Relaxed structures from a DFT study of interstitial H in amorphous Ga-Zn oxide (Ga:Zn = 1:1)

They can include metastable forms and reference structures, such as a clean host or a free molecule. Learned potentials proposed many of the starting structures, and made any amorphous part.

A periodic cell (Ga36O90Zn36), relaxed in r2SCAN:
162
Lattice="12.65 0 0 0 12.65 0 0 0 12.65" pbc="T T T"
O 5.41 3.443 0.139
O 7.871 7.162 0.112
O 7.188 10.024 0.157
O 10.134 9.231 0.327
Zn 10.667 0.146 0.409
O 5.628 0.503 0.495
Ga 6.523 8.342 0.596
O 11.203 6.597 0.697
Ga 3.945 12.319 0.723
Ga 9.273 3.169 0.834
O 4.266 10.507 0.933
Zn 7.052 11.868 0.934
Ga 3.949 4.214 0.955
Zn 9.545 7.495 1.044
O 10.672 1.954 1.105
O 2.586 2.947 1.143
Zn 2.544 9.446 1.144
Ga 6.202 2.148 1.167
O 0.896 10.568 1.217
O 1.133 5.827 1.32
Zn 11.645 9.838 1.272
O 7.897 2.366 1.803
O 9.708 4.634 1.881
Ga 12.008 5.534 1.964
O 11.3 11.761 1.987
O 4.019 5.627 2.096
O 3.334 0.26 2.373
O 0.583 1.091 2.407
O 6.175 8.329 2.411
Ga 0.464 11.886 2.437
Ga 2.342 1.778 2.545
Ga 2.37 6.374 2.528
Ga 11.695 2.185 2.563
O 2.449 8.216 2.638
O 5.274 2.445 2.776
O 12.382 3.87 2.798
O 6.333 11.795 2.819
Zn 5.492 6.598 2.977
O 9.082 7.308 2.985
O 11.739 9.038 3.021
Zn 5.208 10.099 3.04
Ga 8.6 5.411 3.115
O 6.758 5.13 3.196
Zn 5.072 0.529 3.323
O 8.773 0.09 3.636
Zn 10.283 11.573 3.55
O 11.756 6.311 3.675
Zn 0.898 9.097 3.67
Zn 8.565 1.946 3.788
Ga 10.694 7.821 3.868
Zn 7.732 8.548 3.947
Ga 6.058 3.598 4.028
O 0.953 11.05 3.993
O 10.661 2.208 4.151
O 2.274 2.458 4.227
O 2.036 5.619 4.176
O 9.093 10.145 4.206
Zn 1.068 3.899 4.305
O 3.739 10.264 4.294
Ga 7.603 11.453 4.278
Zn 11.01 4.327 4.633
O 6.503 9.919 4.641
O 9.235 4.864 4.724
Zn 3.371 8.463 4.663
O 4.658 6.957 4.786
O 7.322 2.752 5.032
O 4.421 0.733 5.149
O 4.623 3.827 5.196
Zn 0.5 6.493 5.249
O 1.53 8.207 5.314
O 11.299 12.057 5.293
Zn 3.534 5.431 5.398
Ga 3.595 2.336 5.517
O 7.555 7.37 5.47
Zn 3.394 11.637 5.544
Ga 10.993 1.211 5.719
O 12.578 4.606 5.677
O 10.657 8.309 5.655
Ga 0.386 11.512 5.666
Zn 9.995 10.105 5.948
O 7.36 12.111 6.049
Zn 8.467 5.829 6.189
Ga 5.947 6.929 6.166
O 1.795 12.565 6.263
Zn 5.749 0.378 6.52
Zn 6.146 9.987 6.484
O 12.376 1.999 6.561
O 9.561 1.346 6.866
Zn 7.246 3.255 6.956
O 6.616 5.333 7.021
O 4.751 11.297 7.04
O 0.387 10.396 7.137
O 2.74 2.493 7.174
Zn 1.033 8.52 7.185
Ga 1.218 1.356 7.312
O 3.201 5.617 7.271
O 12.601 6.85 7.263
Ga 10.859 7.431 7.295
O 5.186 8.129 7.338
O 9.888 5.91 7.41
Ga 8.612 12.475 7.361
O 6.036 1.894 7.618
Zn 12.568 4.777 7.565
O 9.55 10.923 7.567
O 7.092 9.796 8.135
Ga 3.02 4.065 8.281
Zn 3.497 7.278 8.253
Zn 10.106 2.307 8.506
O 10.345 8.588 8.597
Ga 1.089 11.227 8.642
O 8.485 3.508 8.699
O 2.175 8.575 8.709
O 0.587 0.411 8.84
Zn 5.971 5.359 8.842
Ga 8.782 9.583 8.803
Ga 4.5 11.129 8.843
O 11.345 3.843 8.91
O 1.297 4.159 8.856
O 7.917 0.208 9.042
Zn 9.794 5.053 9.089
Ga 6.057 8.504 9.096
O 2.77 11.618 9.197
Ga 6.346 1.143 9.259
O 4.541 4.141 9.288
O 4.988 6.926 9.616
O 10.5 0.998 9.838
O 5.116 12.589 9.801
O 7.707 8.12 9.902
O 4.928 9.723 9.921
Zn 11.298 9.446 10.09
O 0.386 10.316 10.068
Ga 0.065 3.748 10.163
Zn 3.297 0.467 10.318
Ga 12.189 0.741 10.394
O 9.477 10.418 10.388
Ga 7.844 3.552 10.489
O 7.104 5.255 10.466
Ga 1.457 8.578 10.458
Zn 9.153 12.484 10.485
O 6.377 2.436 10.563
O 9.869 6.179 10.674
O 3.245 2.296 10.766
O 12.339 7.987 10.899
Ga 4.717 3.336 10.961
Ga 8.121 6.708 10.981
O 2.394 7.032 10.985
O 0.341 2.236 11.127
Ga 4.168 6.675 11.256
O 12.614 5.06 11.409
Ga 11.48 6.506 11.523
O 9.091 3.254 11.71
Zn 4.29 9.69 11.713
O 2.322 9.605 11.808
O 12.093 12.263 11.825
O 3.63 4.973 11.9
Zn 1.105 11.215 11.907
Zn 1.643 5.68 12.1
O 2.559 0.031 12.192
Zn 1.948 2.014 12.171
Ga 8.899 10.258 12.156
O 4.969 7.907 12.361
O 8.857 12.129 12.48

A periodic cell (Ga36HO90Zn36, charge +1), relaxed in r2SCAN:
163
Lattice="12.65 0 0 0 12.65 0 0 0 12.65" pbc="T T T"
O 5.436 3.468 0.132
O 7.887 7.168 0.06
O 7.207 10.039 0.145
O 10.151 9.213 0.326
Zn 10.697 0.169 0.37
O 5.641 0.5 0.483
Ga 6.551 8.349 0.574
O 11.195 6.561 0.697
Ga 3.961 12.336 0.728
Ga 9.286 3.175 0.765
Ga 3.979 4.251 0.946
Zn 7.095 11.901 0.89
Zn 9.542 7.476 1.028
O 4.313 10.529 0.967
O 10.698 1.976 1.055
Ga 6.194 2.152 1.143
O 2.616 2.982 1.141
Zn 2.574 9.476 1.142
Zn 11.683 9.821 1.224
O 0.902 10.575 1.205
O 1.184 5.901 1.302
O 7.945 2.21 1.679
O 9.621 4.591 1.887
Ga 12.09 5.579 1.948
O 11.299 11.778 1.955
O 4.044 5.652 2.103
O 0.607 1.109 2.346
O 3.402 0.297 2.386
O 6.218 8.361 2.393
Ga 0.468 11.911 2.403
Ga 2.369 1.789 2.524
Ga 11.733 2.229 2.501
Ga 2.415 6.423 2.527
O 2.459 8.258 2.635
O 12.437 3.904 2.71
O 5.342 2.478 2.781
O 6.558 11.96 2.856
Zn 5.516 6.64 2.979
O 9.099 7.314 2.965
O 11.723 9.044 3.001
Zn 5.273 10.18 3.004
Ga 8.585 5.432 3.129
O 6.749 5.154 3.231
Zn 5.14 0.574 3.343
Zn 10.311 11.426 3.473
Zn 8.531 1.969 3.552
Zn 0.89 9.126 3.647
O 11.793 6.295 3.706
Ga 10.698 7.806 3.855
Zn 7.727 8.6 3.922
O 0.941 11.079 3.965
O 9.066 0.214 4.145
O 10.696 2.295 4.081
Ga 6.068 3.629 4.083
O 2.246 2.471 4.202
Zn 1.094 3.965 4.198
O 2.038 5.666 4.186
O 9.062 10.184 4.198
O 3.752 10.345 4.203
Ga 7.659 11.517 4.377
Zn 10.986 4.359 4.638
Zn 3.389 8.551 4.619
O 6.488 9.997 4.618
O 9.238 4.947 4.747
O 4.652 7.035 4.759
O 7.397 2.721 4.945
O 4.41 0.772 5.145
O 4.598 3.843 5.19
Zn 0.534 6.52 5.215
O 1.553 8.263 5.287
O 11.267 11.928 5.309
Ga 10.523 0.992 5.419
Zn 3.587 5.49 5.402
Ga 3.558 2.364 5.492
O 7.585 7.471 5.461
Zn 3.371 11.675 5.475
O 10.675 8.354 5.62
Ga 0.383 11.516 5.649
O 12.572 4.331 5.72
Zn 10.071 10.159 5.951
H 12.312 2.759 6.133
Ga 5.952 7.076 6.141
O 7.281 12.096 6.129
Zn 8.37 5.83 6.221
O 1.77 12.609 6.197
O 12.206 1.821 6.459
Zn 6.115 10.037 6.475
Zn 5.644 0.363 6.583
O 9.416 1.363 6.869
Zn 7.66 2.808 6.879
O 6.547 5.506 6.965
O 4.665 11.303 7.034
O 2.651 2.532 7.135
O 12.589 6.848 7.129
Zn 1.058 8.539 7.15
O 0.401 10.408 7.121
O 3.139 5.659 7.248
Ga 10.824 7.439 7.234
Ga 1.186 1.34 7.277
O 5.133 8.242 7.316
O 9.879 5.912 7.373
Ga 8.529 12.422 7.446
O 6.137 1.859 7.617
Zn 12.637 4.909 7.584
O 9.552 10.931 7.58
O 7.097 9.824 8.12
Zn 3.505 7.311 8.236
Ga 3.02 4.104 8.259
Zn 10.197 2.281 8.486
O 8.558 3.461 8.648
O 10.368 8.587 8.561
Ga 1.068 11.222 8.642
O 2.15 8.581 8.7
O 0.535 0.419 8.771
Zn 5.98 5.349 8.759
Ga 8.784 9.559 8.796
Ga 4.444 11.129 8.842
O 11.399 3.84 8.858
O 1.318 4.239 8.874
Zn 9.83 5.045 9.05
O 7.903 0.183 9.124
Ga 6.054 8.534 9.071
O 4.545 4.148 9.249
O 2.729 11.655 9.217
Ga 6.339 1.139 9.29
O 5.005 6.943 9.577
O 10.523 0.971 9.811
O 5.084 12.597 9.781
O 7.717 8.132 9.865
O 4.918 9.738 9.917
Zn 11.303 9.424 10.081
O 0.381 10.319 10.073
Ga 0.085 3.762 10.154
Zn 3.297 0.497 10.335
Ga 12.21 0.746 10.38
Ga 7.866 3.548 10.423
O 7.144 5.254 10.373
O 9.499 10.396 10.382
Ga 1.469 8.595 10.463
Zn 9.192 12.465 10.502
O 6.382 2.461 10.555
O 9.897 6.178 10.638
O 3.259 2.326 10.773
Ga 4.725 3.379 10.943
Ga 8.14 6.707 10.927
O 12.355 7.985 10.912
O 2.42 7.057 10.973
O 0.375 2.239 11.091
Ga 4.198 6.704 11.223
O 12.635 5.056 11.419
Ga 11.491 6.498 11.519
O 9.122 3.268 11.644
Zn 4.323 9.708 11.723
O 2.353 9.633 11.806
O 12.128 12.279 11.812
O 3.669 5 11.882
Zn 1.134 11.231 11.895
Zn 1.674 5.698 12.073
Ga 8.922 10.24 12.147
O 2.57 0.054 12.212
Zn 1.963 2.048 12.177
O 4.99 7.923 12.351
O 8.898 12.115 12.482

A periodic cell (Ga36HO90Zn36, charge +1), relaxed in HSE06:
163
Lattice="12.65 0 0 0 12.65 0 0 0 12.65" pbc="T T T"
O 7.888 7.177 0.05
O 5.424 3.46 0.13
O 7.217 10.036 0.154
O 10.153 9.211 0.329
Zn 10.705 0.169 0.373
O 5.645 0.499 0.493
Ga 6.556 8.351 0.574
O 11.191 6.533 0.689
Ga 3.966 12.339 0.73
Ga 9.28 3.172 0.77
Ga 3.975 4.253 0.939
Zn 7.097 11.898 0.891
Zn 9.546 7.469 1.024
O 4.307 10.536 0.958
O 10.694 1.978 1.062
Ga 6.193 2.154 1.141
O 2.616 2.982 1.139
Zn 2.572 9.49 1.147
Zn 11.674 9.822 1.246
O 0.899 10.584 1.21
O 1.19 5.899 1.306
O 7.942 2.199 1.671
O 9.592 4.582 1.895
Ga 12.103 5.588 1.949
O 11.297 11.776 1.964
O 4.039 5.653 2.094
O 0.605 1.109 2.349
O 3.404 0.31 2.378
O 6.221 8.357 2.39
Ga 0.462 11.912 2.406
Ga 2.365 1.791 2.518
Ga 11.733 2.231 2.499
Ga 2.418 6.423 2.529
O 2.45 8.254 2.632
O 12.423 3.908 2.71
O 5.358 2.478 2.781
O 6.558 11.959 2.865
Zn 5.513 6.636 2.982
O 9.106 7.312 2.963
O 11.723 9.032 3.008
Zn 5.281 10.178 3.021
Ga 8.58 5.436 3.137
O 6.748 5.154 3.24
Zn 5.138 0.582 3.339
Zn 8.525 1.964 3.547
Zn 10.31 11.448 3.49
Zn 0.889 9.132 3.649
O 11.8 6.299 3.699
Ga 10.697 7.799 3.857
Zn 7.729 8.606 3.922
O 0.926 11.085 3.968
O 10.705 2.284 4.08
Ga 6.07 3.63 4.086
O 9.063 0.219 4.157
O 2.25 2.48 4.189
Zn 1.09 3.969 4.195
O 2.041 5.666 4.183
O 9.06 10.194 4.197
O 3.755 10.337 4.211
Ga 7.658 11.518 4.383
Zn 10.984 4.348 4.613
Zn 3.376 8.545 4.619
O 6.495 10.002 4.628
O 9.246 4.965 4.748
O 4.65 7.034 4.764
O 7.405 2.733 4.941
O 4.41 0.775 5.146
O 4.596 3.833 5.182
Zn 0.533 6.519 5.213
O 1.544 8.262 5.289
O 11.268 11.937 5.316
Ga 10.524 0.996 5.426
Zn 3.592 5.485 5.4
Ga 3.552 2.361 5.484
O 7.569 7.472 5.452
Zn 3.379 11.676 5.481
O 10.66 8.345 5.618
O 12.564 4.325 5.712
Ga 0.381 11.524 5.651
Zn 10.062 10.153 5.949
H 12.316 2.757 6.131
Ga 5.948 7.077 6.143
O 7.285 12.103 6.13
Zn 8.365 5.845 6.216
O 1.766 12.614 6.19
O 12.213 1.824 6.457
Zn 6.115 10.037 6.485
Zn 5.644 0.36 6.58
O 9.42 1.355 6.876
Zn 7.668 2.777 6.879
O 6.542 5.519 6.968
O 4.668 11.304 7.039
O 2.651 2.53 7.126
O 12.574 6.847 7.122
O 0.414 10.421 7.122
O 3.147 5.655 7.248
Ga 10.815 7.437 7.231
Zn 1.042 8.542 7.152
Ga 1.188 1.339 7.274
O 5.139 8.241 7.321
O 9.858 5.929 7.387
Ga 8.528 12.417 7.448
O 6.147 1.844 7.625
Zn 12.629 4.905 7.574
O 9.541 10.926 7.579
O 7.103 9.817 8.123
Ga 3.019 4.103 8.25
Zn 3.51 7.309 8.241
Zn 10.19 2.278 8.506
O 10.368 8.594 8.549
Ga 1.067 11.228 8.648
O 8.56 3.452 8.662
O 2.134 8.559 8.702
O 0.541 0.423 8.77
Zn 5.972 5.351 8.762
Ga 8.783 9.553 8.802
Ga 4.442 11.131 8.843
O 11.399 3.843 8.858
O 1.317 4.231 8.856
Zn 9.826 5.04 9.048
O 7.907 0.181 9.124
Ga 6.054 8.537 9.072
O 4.537 4.147 9.248
O 2.731 11.66 9.206
Ga 6.348 1.136 9.297
O 5.005 6.948 9.583
O 10.531 0.963 9.818
O 5.091 12.594 9.773
O 7.715 8.126 9.858
O 4.919 9.742 9.911
Ga 0.091 3.77 10.141
Zn 11.307 9.414 10.071
O 0.381 10.318 10.069
Zn 3.314 0.491 10.342
Ga 12.218 0.756 10.379
Ga 7.861 3.549 10.429
O 7.153 5.256 10.367
O 9.495 10.382 10.387
O 6.377 2.466 10.549
Ga 1.466 8.592 10.465
Zn 9.2 12.446 10.494
O 9.897 6.182 10.636
O 3.265 2.324 10.772
Ga 4.721 3.379 10.938
Ga 8.141 6.708 10.923
O 12.355 7.979 10.913
O 2.43 7.069 10.99
O 0.38 2.25 11.077
Ga 4.202 6.707 11.226
O 12.647 5.068 11.396
Ga 11.49 6.492 11.514
O 9.104 3.276 11.656
Zn 4.312 9.698 11.718
O 2.346 9.631 11.806
O 12.143 12.296 11.812
O 3.679 5.006 11.88
Zn 1.139 11.233 11.9
Zn 1.675 5.707 12.073
O 2.584 0.056 12.21
Zn 1.968 2.046 12.168
Ga 8.927 10.236 12.153
O 5.002 7.925 12.345
O 8.91 12.106 12.48

A periodic cell (Ga36O90Zn36), relaxed in HSE06:
162
Lattice="12.65 0 0 0 12.65 0 0 0 12.65" pbc="T T T"
O 5.397 3.435 0.136
O 7.872 7.171 0.103
O 7.199 10.02 0.165
O 10.134 9.229 0.332
Zn 10.672 0.148 0.412
O 5.63 0.503 0.505
Ga 6.527 8.344 0.598
O 11.2 6.569 0.688
Ga 3.946 12.323 0.724
Ga 9.265 3.167 0.837
Ga 3.944 4.216 0.948
O 4.261 10.516 0.921
Zn 7.048 11.862 0.935
Zn 9.55 7.487 1.04
O 10.665 1.956 1.113
O 2.586 2.949 1.141
Zn 2.542 9.463 1.148
Ga 6.198 2.151 1.164
O 0.891 10.578 1.223
O 1.144 5.833 1.319
Zn 11.633 9.843 1.295
O 7.891 2.354 1.793
O 9.675 4.631 1.882
Ga 12.03 5.545 1.96
O 11.297 11.761 1.999
O 4.017 5.627 2.087
O 3.335 0.273 2.364
O 0.579 1.091 2.409
O 6.179 8.326 2.41
Ga 0.457 11.888 2.442
Ga 2.335 1.78 2.538
Ga 2.377 6.379 2.527
Ga 11.694 2.188 2.561
O 2.445 8.216 2.635
O 5.283 2.446 2.774
O 12.374 3.874 2.784
O 6.334 11.795 2.828
Zn 5.489 6.596 2.98
O 9.088 7.307 2.983
O 11.741 9.021 3.028
Ga 8.592 5.416 3.119
Zn 5.223 10.099 3.063
O 6.754 5.129 3.201
Zn 5.068 0.535 3.318
O 8.765 0.096 3.646
Zn 10.282 11.598 3.571
O 11.764 6.31 3.666
Zn 0.9 9.102 3.672
Zn 8.561 1.95 3.782
Ga 10.696 7.808 3.867
Ga 6.055 3.598 4.027
Zn 7.739 8.554 3.95
O 0.944 11.054 3.995
O 10.673 2.208 4.152
O 2.274 2.466 4.215
O 2.041 5.622 4.171
O 9.094 10.157 4.21
Zn 1.066 3.909 4.29
O 3.747 10.254 4.308
Ga 7.605 11.458 4.286
Zn 11.01 4.327 4.607
O 9.242 4.886 4.721
Zn 3.36 8.457 4.666
O 6.515 9.926 4.651
O 4.657 6.954 4.792
O 7.326 2.77 5.028
O 4.422 0.737 5.149
O 4.617 3.815 5.189
Zn 0.5 6.488 5.25
O 1.523 8.205 5.315
O 11.315 12.076 5.293
Zn 3.539 5.425 5.397
Ga 3.585 2.33 5.508
O 7.54 7.367 5.462
Zn 3.403 11.638 5.552
Ga 11.002 1.221 5.726
O 12.573 4.601 5.666
O 10.639 8.29 5.651
Ga 0.39 11.521 5.668
Zn 9.977 10.084 5.952
O 7.363 12.12 6.052
Zn 8.464 5.84 6.184
Ga 5.945 6.926 6.169
O 1.796 12.57 6.257
Zn 5.749 0.378 6.52
Zn 6.146 9.988 6.493
O 12.384 1.996 6.571
O 9.576 1.334 6.874
Zn 7.221 3.257 6.955
O 6.611 5.335 7.024
O 4.756 11.299 7.047
O 0.401 10.407 7.136
O 2.741 2.49 7.168
Zn 1.019 8.521 7.185
Ga 1.223 1.351 7.314
O 3.207 5.612 7.271
O 12.586 6.849 7.253
Ga 10.849 7.425 7.294
O 5.193 8.12 7.345
O 9.862 5.927 7.426
Ga 8.615 12.474 7.361
O 6.041 1.884 7.627
Zn 12.568 4.767 7.554
O 9.537 10.916 7.563
O 7.099 9.782 8.136
Ga 3.021 4.062 8.274
Zn 3.501 7.273 8.261
Zn 10.099 2.302 8.518
O 10.346 8.596 8.582
Ga 1.089 11.227 8.649
O 8.483 3.503 8.713
O 2.16 8.553 8.711
O 0.592 0.409 8.841
O 1.3 4.156 8.844
Ga 8.782 9.578 8.809
Ga 4.498 11.131 8.845
O 11.348 3.845 8.906
Zn 5.965 5.36 8.851
O 7.92 0.205 9.041
Zn 9.791 5.045 9.09
Ga 6.058 8.505 9.099
O 2.772 11.621 9.186
Ga 6.355 1.14 9.265
O 4.534 4.14 9.288
O 4.989 6.93 9.624
O 10.505 0.992 9.844
O 5.122 12.587 9.796
O 7.705 8.113 9.898
O 4.93 9.726 9.916
Ga 0.069 3.753 10.149
Zn 11.301 9.434 10.081
O 0.386 10.313 10.065
Zn 3.311 0.462 10.324
Ga 12.193 0.747 10.392
O 9.474 10.403 10.392
Ga 7.839 3.551 10.495
O 7.112 5.256 10.464
Ga 1.454 8.576 10.46
Zn 9.161 12.468 10.478
O 6.372 2.439 10.558
O 9.869 6.182 10.673
O 3.25 2.295 10.764
O 12.34 7.979 10.898
Ga 4.714 3.334 10.956
Ga 8.123 6.708 10.979
O 2.405 7.045 11.001
O 0.346 2.245 11.111
Ga 4.173 6.679 11.262
O 12.626 5.067 11.388
Ga 11.48 6.498 11.517
O 9.075 3.26 11.72
Zn 4.28 9.682 11.708
O 2.315 9.605 11.807
O 12.104 12.279 11.824
O 3.638 4.98 11.9
Zn 1.107 11.218 11.913
Zn 1.646 5.686 12.095
O 2.57 0.035 12.19
Zn 1.95 2.015 12.162
Ga 8.905 10.255 12.161
O 4.981 7.91 12.358
O 8.868 12.119 12.477

A periodic cell (Ga36O90Zn36), relaxed in r2SCAN:
162
Lattice="12.65 0 0 0 12.65 0 0 0 12.65" pbc="T T T"
O 5.42 3.45 0.136
O 7.863 7.144 0.077
O 7.186 10.022 0.149
O 10.121 9.209 0.336
Zn 10.656 0.141 0.435
O 5.61 0.506 0.48
Ga 6.529 8.333 0.581
O 11.185 6.571 0.719
Ga 3.933 12.327 0.735
Ga 9.271 3.168 0.801
Ga 3.962 4.237 0.949
Zn 7.037 11.873 0.907
Zn 9.521 7.466 1.043
O 4.267 10.515 0.959
O 10.657 1.947 1.126
Ga 6.182 2.144 1.17
O 2.602 2.966 1.155
Zn 2.538 9.459 1.161
O 0.883 10.565 1.236
O 1.161 5.906 1.335
Zn 11.635 9.815 1.278
O 7.907 2.293 1.733
O 9.655 4.596 1.903
Ga 12.055 5.554 1.972
O 11.279 11.734 1.997
O 4.04 5.645 2.097
O 3.337 0.28 2.385
O 0.569 1.088 2.398
O 6.187 8.334 2.398
Ga 0.44 11.886 2.447
Ga 2.323 1.786 2.542
Ga 2.41 6.413 2.548
Ga 11.704 2.22 2.559
O 12.452 3.876 2.719
O 2.463 8.251 2.666
O 5.305 2.455 2.799
O 6.351 11.841 2.814
Zn 5.509 6.608 2.997
O 9.08 7.285 2.983
O 11.739 8.987 3.013
Zn 5.188 10.137 3.026
Ga 8.592 5.395 3.152
Zn 5.066 0.552 3.348
O 6.749 5.127 3.256
Zn 8.557 1.953 3.646
Zn 10.274 11.543 3.561
O 11.758 6.267 3.713
Zn 0.883 9.103 3.69
O 8.811 0.104 3.756
Ga 10.686 7.783 3.87
Zn 7.709 8.563 3.916
O 0.904 11.055 4.015
Ga 6.056 3.596 4.101
O 10.687 2.271 4.159
O 2.222 2.461 4.224
Zn 1.077 3.959 4.242
O 2.063 5.652 4.193
O 9.059 10.139 4.193
O 3.709 10.327 4.284
Ga 7.583 11.467 4.285
O 6.46 9.941 4.618
Zn 3.366 8.523 4.673
Zn 11.001 4.381 4.751
O 9.224 4.893 4.776
O 4.649 7.02 4.78
O 7.377 2.705 4.984
O 4.378 0.757 5.166
O 4.585 3.818 5.207
Zn 0.527 6.489 5.272
O 1.526 8.226 5.331
O 11.262 12.09 5.295
Zn 3.581 5.47 5.425
Ga 3.527 2.35 5.523
O 7.582 7.46 5.482
Zn 3.323 11.685 5.539
O 10.66 8.302 5.646
Ga 10.866 1.212 5.689
O 12.625 4.55 5.715
Ga 0.338 11.544 5.682
Zn 9.906 10.048 5.946
O 7.295 12.063 6.078
O 1.705 0.024 6.225
Zn 8.353 5.81 6.232
Ga 5.945 7.074 6.161
Zn 5.679 0.363 6.548
Zn 6.119 10.042 6.477
O 9.39 1.371 6.828
O 12.083 1.927 6.862
Zn 7.716 2.776 6.909
O 6.534 5.506 6.985
O 4.68 11.311 7.046
O 2.646 2.531 7.169
Zn 1.014 8.546 7.191
O 0.401 10.436 7.152
Ga 1.112 1.402 7.344
O 3.155 5.64 7.279
O 12.585 6.86 7.251
Ga 10.825 7.412 7.281
O 5.117 8.234 7.336
O 9.851 5.9 7.394
Ga 8.552 12.421 7.387
O 6.161 1.838 7.617
Zn 12.646 4.845 7.612
O 9.548 10.909 7.559
O 7.091 9.797 8.121
Ga 3.03 4.085 8.289
Zn 3.488 7.3 8.253
Zn 10.38 2.279 8.403
O 10.343 8.581 8.585
O 8.622 3.414 8.658
O 2.15 8.585 8.718
Ga 1.083 11.235 8.679
Zn 5.985 5.327 8.779
Ga 8.772 9.562 8.815
O 0.653 0.433 8.91
O 11.412 3.909 8.942
O 1.338 4.212 8.926
Ga 4.484 11.114 8.855
O 7.915 0.131 9.086
Zn 9.815 5.04 9.076
Ga 6.048 8.509 9.084
O 2.763 11.579 9.249
Ga 6.365 1.107 9.283
O 4.561 4.12 9.275
O 5 6.919 9.592
O 10.549 0.968 9.786
O 5.093 12.592 9.794
O 7.705 8.122 9.89
O 4.942 9.726 9.943
Zn 11.292 9.422 10.091
O 0.367 10.32 10.092
Ga 0.099 3.778 10.215
Zn 3.275 0.465 10.322
Ga 12.211 0.751 10.437
Ga 7.912 3.507 10.416
O 7.178 5.219 10.366
O 9.489 10.401 10.39
Ga 1.454 8.588 10.472
Zn 9.205 12.481 10.487
O 6.417 2.429 10.556
O 9.892 6.185 10.661
O 3.272 2.292 10.784
Ga 8.132 6.691 10.944
O 12.342 7.984 10.923
Ga 4.751 3.327 10.952
O 2.407 7.047 10.976
O 0.349 2.254 11.166
Ga 4.182 6.682 11.233
O 12.634 5.069 11.476
Ga 11.482 6.502 11.545
O 9.137 3.257 11.677
Zn 4.287 9.691 11.728
O 2.32 9.614 11.826
O 3.644 4.988 11.895
Zn 1.098 11.217 11.929
O 12.091 12.274 11.86
Zn 1.67 5.716 12.119
O 2.546 0.036 12.209
Zn 1.971 2.029 12.186
Ga 8.902 10.249 12.156
O 4.969 7.908 12.357
O 8.864 12.121 12.476
